AgHg2AlSe2S2 (Cm)

AgHg2AlSe2S2 was built from AgHg2InS4 (Cm; itself a constructed crystal) by replacing 50% of the S by Se in an ordered pattern, then replacing In by Al.

Structure relaxed by r2SCAN in our DFT code. Also run on that structure: G0W0@r2SCAN (VASP). Relaxed separately: PBEsol (our DFT code).

Computing times, on virtual CPUs of a shared AMD EPYC server
Method | k-points | One run
r2SCAN (our DFT code) | 6×4×6 | 1.7 min on 1 CPU
PBEsol (our DFT code) | 6×4×6 | 72 s on 1 CPU
r2SCAN+SOC (our DFT code) | 6×4×6 | 2.9 min on 2 CPUs
MS0 (VASP) | 6×4×6 | not given
HSE06 (our DFT code) | 4×2×4 | 1.9 min on 1 CPU
HISS (our DFT code) | 4×2×4 | 2.2 min on 1 CPU
G0W0@r2SCAN (VASP) | 4×2×4 | not given
evGW0@r2SCAN (VASP) | 3×2×3 | not given
One run is the wall time to compute the 8-atom cell from scratch, at fixed geometry with those k-points, plus any analysis of its bands, orbitals and charges, which differs between methods. Semilocal runs correct the energies, forces and stresses of HSE06 (our DFT code) and HISS (our DFT code) for a coarse k-mesh, and a single run's time leaves them out.

The G0W0@r2SCAN gap is rough, as its basis and k-mesh aren't fully converged. Spin-orbit coupling is left out of the properties listed below, though the crystal holds Hg. The formation energy's elemental references include the S8 molecule.

data_AgHg2AlSe2S2
_symmetry_space_group_name_H-M 'Cm'
_symmetry_Int_Tables_number 8
_cell_length_a 15.112
_cell_length_b 4.065
_cell_length_c 7.141
_cell_angle_alpha 90
_cell_angle_beta 112.61
_cell_angle_gamma 90
loop_
_atom_site_label
_atom_site_fract_x
_atom_site_fract_y
_atom_site_fract_z
S1 0.0288 0 0.6651
S2 0.3306 0 0.3071
Se1 0.5771 0 0.2559
Se2 0.8163 0 0.8435
Ag1 0.0076 0 0.0119
Al1 0.4895 0 0.4675
Hg1 0.2071 0 0.8128
Hg2 0.7711 0 0.4487

Property | r2SCAN | G0W0@r2SCAN | PBEsol
Band gap (eV) | 0.36 | 0.90 | 0.00
Formation energy (eV/atom) | −0.478 | n/a | −0.379
Volume per atom (Å³) | 25.31 | n/a | 24.51
Bulk modulus (GPa) | n/a | n/a | 46

In r2SCAN the gap is direct; the valence edge is mainly Se p. The self-consistent evGW0@r2SCAN in the program VASP gives a band gap of 0.98 eV. The hybrid HISS in our DFT code disagrees on the band gap, giving 1.34 eV.

At 0 K, r2SCAN finds no imaginary vibration at the zone centre.